Relaxed structures: P21/c PrCuS2(110) on I-42d CuAlTe2(103)

2 cells of PrCuS2(110) on 2 of CuAlTe2(103), with [1-11] along [3-1-1]; the film is strained by +3.0% and −4.9% in the plane and +0.7% along its normal. The learned potential PET-MAD placed the film on the substrate, for up to three pairs of terminations. DFT then relaxed up to 6 Å on each side of the interface, with the rest of the substrate held and the rest of the film rigid, and the same atoms of each slab alone.

The interface (24 Al, 64 Cu, 40 Pr, 80 S and 48 Te atoms), relaxed in r2SCAN+rVV10:
256
Lattice="3.0086 10.8273 0 -12.0345 0 0 0 0 60.48" pbc="T T F"
Te -4.624 9.542 7.88
Te 1.393 9.542 7.88
Te -4.567 5.45 8.479
Te 1.451 5.45 8.479
Cu -9.505 7.662 9.145
Cu -3.488 7.662 9.145
Te -10.551 1.242 9.391
Te -4.534 1.242 9.391
Cu -9.158 10.036 9.923
Cu -3.14 10.036 9.923
Al -9.696 3.649 9.982
Al -3.679 3.649 9.982
Al -5.975 9.998 9.988
Al 0.042 9.998 9.988
Te -7.397 7.776 10.563
Te -1.379 7.776 10.563
Cu -5.662 5.506 10.768
Cu 0.355 5.506 10.768
Te -7.471 3.655 11.357
Te -1.454 3.655 11.357
Cu -5.9 1.475 11.583
Cu 0.118 1.475 11.583
Te -4.515 10.379 12.225
Te 1.502 10.379 12.225
Al -8.998 8.251 12.573
Al -2.981 8.251 12.573
Te -4.567 6.178 13.009
Te 1.451 6.178 13.009
Al -9.026 4.098 13.424
Al -3.009 4.098 13.424
Te -10.53 1.974 13.81
Te -4.513 1.974 13.81
Cu -6.017 10.766 14.255
Cu 0 10.766 14.255
Te -7.468 8.686 14.67
Te -1.451 8.686 14.67
Cu -6.017 6.606 15.086
Cu 0 6.606 15.086
Te -7.522 4.571 15.531
Te -1.504 4.571 15.531
Al -6.017 2.446 15.917
Al 0 2.446 15.917
Te -7.575 0.367 16.332
Te -1.558 0.367 16.332
Al -9.026 9.114 16.748
Al -3.009 9.114 16.748
Te -4.513 6.99 17.133
Te 1.504 6.99 17.133
Cu -9.026 4.955 17.578
Cu -3.009 4.955 17.578
Te -10.477 2.875 17.994
Te -4.459 2.875 17.994
Cu -9.026 0.795 18.409
Cu -3.009 0.795 18.409
Te -7.522 9.587 18.854
Te -1.504 9.587 18.854
Al -6.017 7.463 19.24
Al 0 7.463 19.24
Te -7.575 5.383 19.656
Te -1.558 5.383 19.656
Al -6.017 3.303 20.071
Al 0 3.303 20.071
Te -7.522 1.179 20.457
Te -1.504 1.179 20.457
Cu -9.026 9.971 20.902
Cu -3.009 9.971 20.902
Te -4.459 7.891 21.317
Te 1.558 7.891 21.317
Cu -3.029 5.803 21.741
Cu -8.939 5.871 21.837
Te -10.442 3.785 22.103
Te -4.53 3.771 22.216
Al -3.002 1.659 22.529
Al -8.977 1.643 22.597
Te -7.513 10.354 22.901
Te -1.6 10.445 22.957
Al -0.1 8.353 23.344
Al -5.886 8.365 23.527
Te -1.544 6.215 23.82
Te -7.377 6.154 23.855
Cu 0.26 4.412 24.188
Te -1.267 2.156 24.442
Cu -5.901 4.102 24.402
Te -7.502 2.087 24.721
Cu 2.8 10.647 24.79
Al -9.756 6.189 24.89
Cu -3.03 10.808 25.073
Te 1.389 8.589 25.474
Te -4.492 8.812 25.737
Al -3.318 2.486 25.954
Al -2.759 6.899 26.11
Al -9.458 2.1 26.536
Te -10.726 4.442 26.503
Te -4.398 4.771 26.478
Te -7.693 10.727 26.778
Te -4.526 0.642 27.025
S -1.711 7.242 28.185
S -8.821 2.193 28.708
Pr -6.119 2.961 29.061
Pr 1.039 8.583 29.16
Cu -0.47 5.867 29.621
S -6.424 5.803 29.707
S -10.293 5.851 29.732
Cu -2.44 8.831 29.673
Pr -11.113 0.524 29.816
Cu -7.825 0.524 29.848
S -1.849 0.49 29.782
Pr -3.671 5.864 29.847
S -5.62 0.195 29.98
Cu -9.775 3.733 30.027
S -8.433 8.642 30.077
S -3.725 3.167 30.191
Cu -0.544 10.598 31.191
Cu -7.867 5.071 31.307
S -1.524 5.193 31.487
S -3.539 8.046 31.549
S -6.047 10.583 31.536
S -10.996 2.703 31.633
S -7.275 2.905 31.794
Pr -6.364 7.8 31.836
S 0.127 8.408 31.797
Pr -1.755 2.362 31.975
Cu -9.601 8.501 32.047
Cu -5.014 3.041 32.092
Pr 1.06 5.424 32.522
Pr -3.466 10.75 32.636
S -8.492 6.571 33.089
S -3.973 1.145 33.153
S -4.886 5.283 33.274
S 2.642 10.689 33.282
Pr -2.46 6.562 33.847
Pr -9.98 1.15 33.877
Cu -3.836 3.362 34.344
Cu -8.349 8.775 34.344
Pr -7.101 4.041 34.46
Pr 0.421 9.455 34.46
S -1.519 3.506 34.627
S -6.032 8.92 34.627
S -9.915 3.85 34.732
S -2.393 9.263 34.732
S -7.414 1.273 34.95
S 0.107 6.686 34.95
Cu -0.892 1.28 35.13
Cu -5.405 6.694 35.13
Cu 0.446 3.185 36.12
Cu -4.067 8.599 36.12
S -5.065 3.186 36.293
S -9.578 8.6 36.293
S -2.564 0.609 36.512
S -7.077 6.022 36.512
S -10.96 0.959 36.612
S -3.439 6.372 36.612
Pr -5.381 0.416 36.783
Pr -9.894 5.83 36.783
Cu -8.649 1.102 36.895
Cu -1.127 6.516 36.895
Pr -2.528 3.368 37.379
Pr -7.041 8.782 37.379
S -0.107 4.619 37.947
S -4.62 10.033 37.947
S -8.54 3.249 38.147
S -1.019 8.662 38.147
Pr -6.116 4.49 38.717
Pr 1.406 9.904 38.717
Cu -7.515 1.347 39.196
Cu 0.007 6.76 39.196
Pr -10.779 2.026 39.311
Pr -3.258 7.44 39.311
S -5.197 1.491 39.479
S -9.71 6.905 39.479
S -1.558 1.835 39.584
S -6.071 7.248 39.584
S -3.571 4.671 39.801
S -8.084 10.085 39.801
Cu -9.084 4.678 39.982
Cu -1.562 10.092 39.982
Cu -3.232 1.17 40.972
Cu -7.745 6.584 40.972
S -8.743 1.171 41.145
S -1.222 6.585 41.145
S -10.755 4.007 41.364
S -3.234 9.421 41.364
S -7.117 4.357 41.464
S 0.404 9.771 41.464
Pr -1.538 3.814 41.635
Pr -6.051 9.228 41.635
Cu -4.805 4.501 41.747
Cu 2.716 9.914 41.747
Pr -6.207 1.353 42.231
Pr 1.315 6.766 42.231
S -3.785 2.604 42.798
S -8.298 8.018 42.798
S -0.184 1.234 42.999
S -4.697 6.647 42.999
Pr -9.794 2.475 43.569
Pr -2.272 7.888 43.569
Cu -3.671 4.745 44.048
Cu -8.184 10.159 44.048
Pr -2.423 0.011 44.163
Pr -6.936 5.424 44.163
S -1.354 4.89 44.331
S -5.867 10.303 44.331
S -9.75 5.233 44.435
S -2.228 10.647 44.435
S -7.249 2.656 44.653
S 0.272 8.07 44.653
Cu -0.727 2.663 44.834
Cu -5.24 8.077 44.834
Cu 0.611 4.569 45.823
Cu -3.902 9.982 45.823
S -4.9 4.57 45.996
S 2.621 9.983 45.996
S -2.399 1.992 46.216
S -6.912 7.405 46.216
S -10.796 2.342 46.316
S -3.274 7.756 46.316
Pr -5.216 1.799 46.487
Pr -9.729 7.213 46.487
Cu -8.484 2.485 46.599
Cu -0.962 7.899 46.599
Pr -2.33 4.706 47.078
Pr -6.843 10.12 47.078
S -7.428 0.571 47.675
S 0.093 5.985 47.675
S -8.29 4.633 47.901
S -0.768 10.046 47.901
Pr -1.354 0.512 48.422
Pr -5.867 5.925 48.422
Cu -7.271 2.705 48.929
Cu 0.25 8.119 48.929
S -4.943 2.812 49.148
Pr -10.48 3.484 49.102
S -9.456 8.225 49.148
Pr -2.959 8.898 49.102
S -10.784 0.702 49.443
S -1.271 3.209 49.384
S -3.262 6.115 49.443
S -5.784 8.623 49.384
Cu -4.201 0.66 49.925
Cu -8.714 6.074 49.925
S -8.424 2.63 50.946
S -0.903 8.044 50.946
Cu -2.532 2.399 51.121
Cu -7.045 7.813 51.121
S -2.152 0.196 51.242
Pr -1.241 5.327 51.169
Cu -4.425 5.386 51.207
S -6.665 5.609 51.242
Pr -5.754 10.741 51.169
Cu -8.938 10.799 51.207
S -10.443 5.387 51.35
S -2.922 10.8 51.35
Pr -5.805 2.77 51.727
Pr 1.716 8.184 51.727
S -3.31 3.961 52.56
S -7.823 9.375 52.56

The strained slab of P21/c PrCuS2(110) alone (40 Cu, 40 Pr and 80 S atoms), relaxed in r2SCAN+rVV10:
160
Lattice="3.0086 10.8273 0 -12.0345 0 0 0 0 38.4" pbc="T T F"
S -9.03 1.872 7.173
S -1.508 7.285 7.173
Pr -6.5 3.049 8.002
Pr 1.021 8.462 8.002
S -1.864 0.445 8.377
S -6.377 5.859 8.377
S -5.661 0.248 8.467
Cu -7.897 0.427 8.5
S -10.174 5.662 8.467
Cu -0.375 5.84 8.5
Pr -11.08 0.521 8.588
Cu -9.782 3.468 8.598
Pr -3.558 5.934 8.588
Cu -2.26 8.882 8.598
S -3.877 3.21 8.79
S -8.39 8.623 8.79
Cu -8.125 5.181 9.785
Cu -0.604 10.594 9.784
S -11.052 2.651 10.35
S -1.531 5.145 10.285
S -3.53 8.065 10.35
S -6.044 10.559 10.285
Pr -1.833 2.355 10.588
S -7.372 2.991 10.567
Pr -6.346 7.769 10.588
S 0.15 8.404 10.567
Cu -5.051 3.111 10.792
Cu -9.564 8.524 10.792
Pr 1.067 5.364 11.276
Pr -3.445 10.778 11.276
S -3.997 1.165 11.804
S -8.51 6.578 11.803
S -4.906 5.278 11.989
S 2.616 10.692 11.989
Pr -9.995 1.132 12.607
Pr -2.473 6.545 12.606
Cu -3.849 3.357 13.071
Cu -8.362 8.771 13.071
Pr -7.114 4.037 13.186
Pr 0.407 9.45 13.186
S -1.532 3.502 13.354
S -6.045 8.915 13.354
S -9.928 3.845 13.458
S -2.406 9.259 13.458
S -7.427 1.268 13.676
S 0.094 6.682 13.676
Cu -0.905 1.275 13.857
Cu -5.418 6.689 13.857
Cu 0.433 3.181 14.846
Cu -4.08 8.594 14.846
S -5.078 3.182 15.02
S -9.591 8.595 15.02
S -2.577 0.604 15.239
S -7.09 6.018 15.239
S -10.974 0.954 15.339
S -3.452 6.368 15.339
Pr -5.394 0.411 15.51
Pr -9.907 5.825 15.51
Cu -8.662 1.098 15.622
Cu -1.14 6.511 15.622
Pr -2.542 3.363 16.106
Pr -7.055 8.777 16.106
S -0.12 4.614 16.673
S -4.633 10.028 16.673
S -8.553 3.244 16.874
S -1.032 8.658 16.874
Pr -6.129 4.485 17.444
Pr 1.393 9.899 17.444
Cu -7.528 1.342 17.923
Cu -0.006 6.756 17.923
Pr -10.793 2.021 18.038
Pr -3.271 7.435 18.038
S -5.21 1.487 18.205
S -9.723 6.9 18.205
S -1.572 1.83 18.31
S -6.085 7.244 18.31
S -3.584 4.667 18.528
S -8.097 10.08 18.528
Cu -9.097 4.674 18.709
Cu -1.575 10.088 18.709
Cu -3.246 1.165 19.698
Cu -7.759 6.579 19.698
S -8.757 1.167 19.871
S -1.235 6.58 19.871
S -10.768 4.002 20.091
S -3.247 9.416 20.091
S -7.131 4.353 20.191
S 0.391 9.766 20.191
Pr -1.551 3.81 20.362
Pr -6.064 9.223 20.362
Cu -4.819 4.496 20.474
Cu 2.703 9.91 20.474
Pr -6.22 1.348 20.957
Pr 1.301 6.762 20.957
S -3.799 2.599 21.525
S -8.311 8.013 21.525
S -0.198 1.229 21.726
S -4.71 6.643 21.726
Pr -9.807 2.47 22.295
Pr -2.286 7.884 22.295
Cu -3.685 4.741 22.775
Cu -8.198 10.154 22.775
Pr -2.437 0.006 22.89
Pr -6.949 5.42 22.89
S -1.367 4.885 23.057
S -5.88 10.299 23.057
S -9.763 5.228 23.162
S -2.241 10.642 23.162
S -7.263 2.652 23.38
S 0.259 8.065 23.38
Cu -0.741 2.659 23.56
Cu -5.254 8.072 23.56
Cu 0.598 4.564 24.55
Cu -3.915 9.977 24.55
S -4.913 4.565 24.723
S 2.608 9.979 24.723
S -2.412 1.987 24.942
S -6.925 7.401 24.942
S -10.809 2.337 25.043
S -3.287 7.751 25.043
Pr -5.229 1.795 25.213
Pr -9.742 7.208 25.213
Cu -8.497 2.481 25.326
Cu -0.976 7.894 25.326
Pr -2.343 4.702 25.805
Pr -6.856 10.115 25.805
S -7.442 0.567 26.402
S 0.08 5.98 26.402
S -8.303 4.628 26.628
S -0.782 10.042 26.628
Pr -1.367 0.507 27.149
Pr -5.88 5.921 27.149
Cu -7.284 2.701 27.655
Cu 0.237 8.114 27.655
Pr -10.493 3.48 27.829
Pr -2.972 8.893 27.829
S -4.956 2.807 27.875
S -9.469 8.221 27.875
S -1.284 3.204 28.11
S -5.797 8.618 28.11
S -10.797 0.697 28.17
S -3.275 6.111 28.17
Cu -4.215 0.656 28.652
Cu -8.727 6.069 28.652
S -8.438 2.625 29.672
S -0.916 8.039 29.672
Cu -2.546 2.394 29.847
Cu -7.058 7.808 29.847
Pr -1.255 5.322 29.896
Cu -4.438 5.381 29.933
Pr -5.768 10.736 29.896
Cu -8.951 10.795 29.933
S -2.165 0.191 29.968
S -6.678 5.605 29.968
S -10.456 5.382 30.077
S -2.935 10.796 30.077
Pr -5.819 2.765 30.453
Pr 1.703 8.179 30.453
S -3.323 3.957 31.286
S -7.836 9.37 31.286

The interface (24 Al, 64 Cu, 40 Pr, 80 S and 48 Te atoms), relaxed in r2SCAN+rVV10:
256
Lattice="3.0086 10.8273 0 -12.0345 0 0 0 0 60.48" pbc="T T F"
Te -10.656 0.343 7.752
Te -4.639 0.343 7.752
Te -7.594 6.945 8.645
Te -1.577 6.945 8.645
Al -6.598 9.341 9.002
Al -0.58 9.341 9.002
Te -7.53 2.772 9.621
Te -1.512 2.772 9.621
Cu -11.83 0.694 9.974
Cu -5.813 0.694 9.974
Al -6.438 5.061 9.953
Al -0.421 5.061 9.953
Te -4.473 9.521 10.524
Te 1.544 9.521 10.524
Cu -8.91 7.452 10.828
Cu -2.893 7.452 10.828
Te -10.406 5.407 11.46
Te -4.388 5.407 11.46
Al -8.995 3.161 11.747
Al -2.978 3.161 11.747
Te -10.595 1.139 12.199
Te -4.578 1.139 12.199
Al -5.989 9.921 12.623
Al 0.028 9.921 12.623
Te -7.517 7.807 12.989
Te -1.5 7.807 12.989
Cu -6.017 5.75 13.442
Cu 0 5.75 13.442
Te -7.468 3.67 13.858
Te -1.451 3.67 13.858
Cu -6.017 1.59 14.273
Cu 0 1.59 14.273
Te -4.513 10.382 14.718
Te 1.504 10.382 14.718
Al -9.026 8.258 15.104
Al -3.009 8.258 15.104
Te -4.567 6.178 15.52
Te 1.451 6.178 15.52
Al -9.026 4.098 15.935
Al -3.009 4.098 15.935
Te -10.53 1.974 16.321
Te -4.513 1.974 16.321
Cu -6.017 10.766 16.766
Cu 0 10.766 16.766
Te -7.468 8.686 17.181
Te -1.451 8.686 17.181
Cu -6.017 6.606 17.597
Cu 0 6.606 17.597
Te -7.522 4.571 18.042
Te -1.504 4.571 18.042
Al -6.017 2.446 18.427
Al 0 2.446 18.427
Te -7.575 0.367 18.843
Te -1.558 0.367 18.843
Al -9.026 9.114 19.258
Al -3.009 9.114 19.258
Te -4.513 6.99 19.644
Te 1.504 6.99 19.644
Cu -9.026 4.955 20.089
Cu -3.009 4.955 20.089
Te -10.477 2.875 20.505
Te -4.459 2.875 20.505
Cu -9.026 0.795 20.92
Cu -3.009 0.795 20.92
Te -7.522 9.587 21.365
Te -1.504 9.587 21.365
Al -6.017 7.463 21.751
Al 0 7.463 21.751
Te -7.561 5.39 22.178
Te -1.612 5.413 22.178
Al -0.021 3.367 22.541
Al -6.015 3.274 22.613
Te -1.454 1.178 22.876
Te -7.555 1.154 23.02
Cu -9.043 9.939 23.427
Cu -2.983 9.964 23.451
Te -4.419 7.829 23.809
Te 1.484 7.927 23.923
Cu -2.927 5.728 24.378
Cu -8.738 6.122 24.362
Te -10.467 3.974 24.517
Te -4.485 3.673 24.743
Al -2.93 1.503 25.016
Al -9.221 1.693 25.025
Al -6.659 7.965 25.096
Te -7.654 10.323 25.573
Te -1.559 10.357 25.572
Cu -0.459 4.278 26.008
Al 0.069 8.179 26.21
Cu -6.487 3.786 26.274
Te -7.486 6.129 26.613
Te -1.719 6.357 26.564
Cu -6.046 1.37 26.698
Te -1.271 2.063 26.897
Te -8.379 2.43 27.357
Cu -11.5 0.526 27.806
S 1.429 7.956 28.025
S -5.333 1.716 28.767
Pr -7.667 8.159 29.315
Pr -2.976 3.095 29.353
Pr -0.154 5.955 29.627
S -10.575 0.24 29.777
Cu 0.716 9.02 29.84
Pr -7.674 0.402 29.852
S -2.931 5.835 29.925
Cu -4.286 0.185 29.958
Cu -8.471 4.291 29.995
S -6.563 5.499 29.952
S -2.093 0.353 30.088
S -5.061 8.529 30.138
Cu -6.116 3.28 30.178
S -0.432 3.256 30.28
Cu -4.644 5.079 31.317
Cu 2.802 10.412 31.275
S -10.063 5.122 31.373
S -0.116 7.931 31.624
S -2.64 10.478 31.646
S -7.688 2.537 31.68
S -8.51 8.261 31.94
Pr -10.492 2.325 31.998
S -3.986 2.901 31.989
Pr -2.934 7.705 31.991
Cu -6.198 8.458 32.147
Cu -1.657 3.029 32.221
Pr -7.545 5.312 32.696
Pr -0.042 10.672 32.708
S -5.111 6.538 33.24
S -0.583 1.094 33.268
S -1.48 5.209 33.421
S -6.012 10.608 33.356
Pr 0.964 6.453 33.9
Pr -6.575 1.039 33.984
Cu -0.433 3.273 34.452
Cu -4.946 8.687 34.452
Pr -3.698 3.952 34.567
Pr -8.211 9.366 34.567
S -10.151 3.417 34.734
S -2.629 8.831 34.734
S -6.512 3.761 34.839
S 1.01 9.175 34.839
S -4.011 1.184 35.057
S -8.524 6.598 35.057
Cu -9.524 1.191 35.237
Cu -2.002 6.605 35.237
Cu -8.186 3.096 36.227
Cu -0.664 8.51 36.227
S -1.662 3.098 36.4
S -6.175 8.511 36.4
S -11.196 0.52 36.619
S -3.674 5.933 36.619
S -7.558 0.87 36.72
S -0.036 6.284 36.72
Pr -1.978 0.327 36.89
Pr -6.491 5.741 36.89
Cu -5.246 1.013 37.002
Cu -9.759 6.427 37.002
Pr 0.874 3.279 37.486
Pr -3.639 8.693 37.486
S -8.739 4.53 38.054
S -1.217 9.944 38.054
S -5.138 3.16 38.254
S -9.651 8.573 38.254
Pr -2.713 4.401 38.824
Pr -7.226 9.815 38.824
Cu -4.112 1.258 39.303
Cu -8.625 6.671 39.303
Pr -7.377 1.937 39.419
Pr 0.145 7.351 39.419
S -1.795 1.402 39.586
S -6.307 6.816 39.586
S -10.19 1.746 39.691
S -2.669 7.159 39.691
S -0.168 4.582 39.909
S -4.681 9.996 39.909
Cu -5.681 4.59 40.089
Cu 1.841 10.003 40.089
Cu 0.17 1.081 41.079
Cu -4.343 6.495 41.079
S -5.341 1.082 41.252
S -9.854 6.496 41.252
S -7.352 3.918 41.471
S 0.169 9.332 41.471
S -3.715 4.268 41.571
S -8.228 9.682 41.571
Pr -10.17 3.725 41.742
Pr -2.648 9.139 41.742
Cu -1.403 4.412 41.854
Cu -5.916 9.825 41.854
Pr -2.804 1.264 42.338
Pr -7.317 6.678 42.338
S -0.383 2.515 42.906
S -4.896 7.929 42.906
S -8.816 1.145 43.106
S -1.295 6.558 43.106
Pr -6.391 2.386 43.676
Pr 1.13 7.8 43.676
Cu -0.269 4.656 44.155
Cu -4.782 10.07 44.155
Pr -3.534 5.335 44.27
Pr -8.046 10.749 44.27
S -9.986 4.801 44.438
S -2.464 10.214 44.438
S -6.347 5.144 44.542
S 1.174 10.558 44.542
S -3.847 2.567 44.76
S -8.36 7.981 44.76
Cu -9.359 2.574 44.941
Cu -1.838 7.988 44.941
Cu -8.021 4.48 45.931
Cu -0.5 9.893 45.931
S -1.498 4.481 46.104
S -6.01 9.894 46.104
S -11.031 1.903 46.323
S -3.509 7.316 46.323
S -7.393 2.253 46.423
S 0.128 7.667 46.423
Pr -1.814 1.71 46.594
Pr -6.327 7.124 46.594
Cu -5.081 2.397 46.706
Cu -9.594 7.81 46.706
Pr 1.073 4.617 47.185
Pr -3.44 10.031 47.185
S -4.026 0.482 47.782
S -8.539 5.896 47.782
S -4.887 4.544 48.009
S 2.634 9.957 48.009
Pr -9.986 0.423 48.529
Pr -2.465 5.836 48.529
Cu -3.869 2.616 49.036
Cu -8.382 8.03 49.036
Pr -7.077 3.395 49.209
Pr 0.444 8.809 49.209
S -1.54 2.723 49.256
S -6.053 8.136 49.256
S -9.903 3.12 49.491
S -2.381 8.534 49.491
S -7.381 0.613 49.55
S 0.141 6.026 49.55
Cu -0.799 0.571 50.033
Cu -5.311 5.985 50.033
S -5.022 2.541 51.053
S -9.535 7.955 51.053
Cu -11.164 2.31 51.228
Cu -3.643 7.724 51.228
S -10.784 0.107 51.349
Pr -9.873 5.238 51.276
Cu -1.022 5.297 51.314
S -3.262 5.521 51.349
Cu -5.535 10.71 51.314
Pr -2.352 10.652 51.276
S -7.04 5.298 51.457
S 0.481 10.711 51.457
Pr -2.403 2.681 51.834
Pr -6.916 8.095 51.834
S 0.093 3.873 52.667
S -4.42 9.286 52.667
